Relaxed structures: Ni3Al with Pt on 6 of 15 Ni sites

The cell and atoms relaxed within their starting symmetry. The learned potential PET-MAD chose the sites of any additives.

The crystal (Al5Ni9Pt6), relaxed in r2SCAN:
{"group": "P-1", "cell": {"a": 5.227, "b": 6.395, "c": 8.217, "alpha": 74.38, "beta": 72.33, "gamma": 87.91}, "sites": [["Al", "1c", 0, 0.5, 0], ["Al", "2i", 0.2, 0.296, 0.6], ["Al", "2i", 0.3935, 0.1004, 0.2024], ["Ni", "1b", 0, 0, 0.5], ["Ni", "2i", 0.1017, 0.8953, 0.7992], ["Ni", "2i", 0.1958, 0.8051, 0.1065], ["Ni", "2i", 0.3013, 0.7025, 0.4], ["Ni", "2i", 0.405, 0.5974, 0.6918], ["Pt", "1e", 0.5, 0.5, 0], ["Pt", "1f", 0.5, 0, 0.5], ["Pt", "2i", 0.0893, 0.4009, 0.3082], ["Pt", "2i", 0.2969, 0.1916, 0.8958]]}
